Relaxed crystal structures

ScAl3O6 (P-3m1), relaxed in r2SCAN:
{"group": "P-3m1", "cell": {"a": 3.06, "c": 11.977}, "sites": [["Sc", "1a", 0, 0, 0], ["Al", "1b", 0, 0, 0.5], ["Al", "2d", "1/3", "2/3", 0.2509], ["O", "2c", 0, 0, 0.2516], ["O", "2d", "1/3", "2/3", 0.0912], ["O", "2d", "1/3", "2/3", 0.5794]]}

ScAl3O6 (Pna21), relaxed in r2SCAN:
{"group": "Pna2_1", "cell": {"a": 4.952, "b": 8.545, "c": 9.281}, "sites": [["Sc", "4a", 0.1841, 0.1459, 0.575], ["Al", "4a", 0.6746, 0.0218, 0.7905], ["Al", "4a", 0.1787, 0.1568, -0.016], ["Al", "4a", 0.8125, 0.1642, 0.2894], ["O", "4a", 0.9756, 0.3215, 0.4014], ["O", "4a", 0.5057, 0.4963, 0.4081], ["O", "4a", 0.6408, 1.0111, 0.1963], ["O", "4a", 0.1454, 0.1617, 0.1789], ["O", "4a", 0.8197, 0.1579, 0.6657], ["O", "4a", 0.519, 0.166, 0.9272]]}

ScAl3O6 (P21/c), relaxed in r2SCAN:
{"group": "P2_1/a", "cell": {"a": 12.253, "b": 6.046, "c": 5.696, "beta": 103.07}, "sites": [["Sc", "4e", 0.0932, 0.874, 0.1953], ["Al", "4e", 0.0938, 0.3761, 0.184], ["Al", "4e", 0.8374, 0.8706, 0.2907], ["Al", "4e", 0.8405, 0.3779, 0.2899], ["O", "4e", 0.9107, 0.8545, 0.5949], ["O", "4e", 0.9037, 0.3957, 0.5975], ["O", "4e", 0.9162, 0.8579, 0.0618], ["O", "4e", 0.9263, 0.3883, 0.0744], ["O", "4e", 0.239, 0.8747, 0.7498], ["O", "4e", 0.2384, 0.3769, 0.76]]}

ScAl3O6 (P21/c), relaxed in r2SCAN:
{"group": "P2_1/c", "cell": {"a": 9.897, "b": 8.568, "c": 5.218, "beta": 107.71}, "sites": [["Al", "4e", 0.2534, 0.6575, 0.2026], ["Sc", "4e", 0.2583, 0.0285, 0.2041], ["Al", "4e", 0.0386, 0.345, 0.2712], ["Al", "4e", 0.5512, 0.8424, 0.2076], ["O", "4e", 0.85, 0.3345, 0.1742], ["O", "4e", 0.1359, 0.5168, 0.2905], ["O", "4e", 0.1024, 0.306, 0.6183], ["O", "4e", 0.3613, 0.831, 0.0874], ["O", "4e", 0.6339, 1.0047, 0.3903], ["O", "4e", 0.6093, 0.6822, 0.4243]]}

Al2O3 (P21/c), relaxed in r2SCAN:
{"group": "P2_1/c", "cell": {"a": 9.562, "b": 8.354, "c": 5.052, "beta": 106.91}, "sites": [["Al", "4e", 0.254, 0.656, 0.1895], ["Al", "4e", 0.2583, 0.0135, 0.1919], ["Al", "4e", 0.0487, 0.3391, 0.3101], ["Al", "4e", 0.562, 0.8402, 0.2162], ["O", "4e", 0.854, 0.3365, 0.1973], ["O", "4e", 0.1453, 0.5141, 0.3122], ["O", "4e", 0.1168, 0.324, 0.6728], ["O", "4e", 0.3648, 0.8328, 0.0925], ["O", "4e", 0.6439, 0.9964, 0.4339], ["O", "4e", 0.613, 0.661, 0.4069]]}

ScAl3O6 (C2/c), relaxed in r2SCAN:
{"group": "C2/c", "cell": {"a": 9.532, "b": 8.552, "c": 5.103, "beta": 100.94}, "sites": [["Al", "4e", 0, 0.909, 0.25], ["Sc", "4e", 0, 0.2853, 0.25], ["Al", "8f", 0.2977, 0.0957, 0.1996], ["O", "8f", 0.107, 0.082, 0.1147], ["O", "8f", 0.3844, 0.2572, 0.3674], ["O", "8f", 0.3586, 0.0683, 0.8981]]}

ScAl3O6 (Cc), relaxed in r2SCAN:
{"group": "Cc", "cell": {"a": 9.61, "b": 8.422, "c": 4.987, "beta": 97.47}, "sites": [["Sc", "4a", 0.802, 0.7972, 0.946], ["Al", "4a", 0.7938, 0.5909, 0.4549], ["Al", "4a", 0.0118, 0.8974, 0.4895], ["Al", "4a", 0.0591, 0.5951, 0.1261], ["O", "4a", 0.9106, 0.4227, 0.3176], ["O", "4a", 0.9283, 0.2673, 0.8085], ["O", "4a", 0.9435, 0.9413, 0.7873], ["O", "4a", 0.6842, 0.7432, 0.5824], ["O", "4a", 0.6956, 0.5848, 0.0939], ["O", "4a", 0.6451, 0.938, -0.0289]]}

ScAl3O6 (Pca21), relaxed in r2SCAN:
{"group": "Pca2_1", "cell": {"a": 5.075, "b": 8.479, "c": 18.735}, "sites": [["Sc", "4a", 0.5532, 0.7842, 0.153], ["Sc", "4a", 0.2693, 0.7099, 0.3987], ["Al", "4a", 0.0789, 0.9041, 0.051], ["Al", "4a", 0.0699, 0.5839, 0.1523], ["Al", "4a", 0.0526, 0.9038, 0.2564], ["Al", "4a", 0.7587, 0.5968, 0.2917], ["Al", "4a", 0.7628, 0.9062, 0.4039], ["Al", "4a", 0.7834, 0.5963, 0.5029], ["O", "4a", 0.2112, 0.7456, 0.0995], ["O", "4a", 0.7374, 0.5854, 0.0986], ["O", "4a", 0.7557, 0.9309, 0.0832], ["O", "4a", 0.8988, 0.4283, 0.2069], ["O", "4a", 0.3943, 0.2673, 0.2193], ["O", "4a", 0.369, 0.9364, 0.2227], ["O", "4a", 0.6136, 0.7547, 0.3437], ["O", "4a", 0.0805, 0.9181, 0.3499], ["O", "4a", 0.079, 0.565, 0.3298], ["O", "4a", 0.9375, 0.0833, 0.4565], ["O", "4a", 0.4284, 0.2427, 0.4616], ["O", "4a", 0.4567, 0.5715, 0.4748]]}

ScAl3O6 (Ia-3), relaxed in r2SCAN:
{"group": "Ia-3", "cell": {"a": 9.139}, "sites": [["Sc", "8b", 0.25, 0.25, 0.25], ["Al", "24d", 0.9728, 0, 0.25], ["O", "48e", 0.4031, 0.1472, 0.3816]]}

ScAl3O6 (Pbca), relaxed in r2SCAN:
{"group": "Pbca", "cell": {"a": 18.823, "b": 8.589, "c": 5.227}, "sites": [["Al", "8c", 0.376, 0.6579, 0.8458], ["Sc", "8c", 0.3795, 0.471, 0.3439], ["Al", "8c", 0.27, 0.345, 0.0348], ["Al", "8c", 0.4745, 0.3422, 0.8228], ["O", "8c", 0.1755, 0.3351, 0.0247], ["O", "8c", 0.3181, 0.518, 0.0087], ["O", "8c", 0.3025, 0.1976, 0.8418], ["O", "8c", 0.5696, 0.3304, 0.8317], ["O", "8c", 0.4323, 0.5041, 0.6894], ["O", "8c", 0.4458, 0.1822, 0.6395]]}

ScAl3O6 (P-1), relaxed in r2SCAN:
{"group": "P-1", "cell": {"a": 5.531, "b": 7.411, "c": 10.083, "alpha": 68.98, "beta": 82.17, "gamma": 79.08}, "sites": [["Sc", "2i", 0.2087, 0.4154, 0.2696], ["Sc", "2i", 0.2307, 0.6204, 0.9159], ["Al", "2i", 0.0963, 0.6791, 0.4234], ["Al", "2i", 0.108, 0.1588, 0.9032], ["Al", "2i", 0.2481, 0.9157, 0.6073], ["Al", "2i", 0.3041, 0.0218, 0.2478], ["Al", "2i", 0.3897, 0.3351, 0.5899], ["Al", "2i", 0.4063, 0.8192, 0.082], ["O", "2i", 0.0093, 0.1821, 0.2776], ["O", "2i", 0.0286, 0.4255, 0.8954], ["O", "2i", 0.0899, 0.4927, 0.609], ["O", "2i", 0.1314, 0.8184, 0.2268], ["O", "2i", 0.1637, 0.8832, 0.9588], ["O", "2i", 0.2004, 0.1745, 0.546], ["O", "2i", 0.3012, 0.8426, 0.4489], ["O", "2i", 0.3315, 0.1098, 0.0503], ["O", "2i", 0.3893, 0.5077, 0.3999], ["O", "2i", 0.4013, 0.1788, 0.7786], ["O", "2i", 0.4454, 0.5629, 0.1036], ["O", "2i", 0.4946, 0.8207, 0.7223]]}
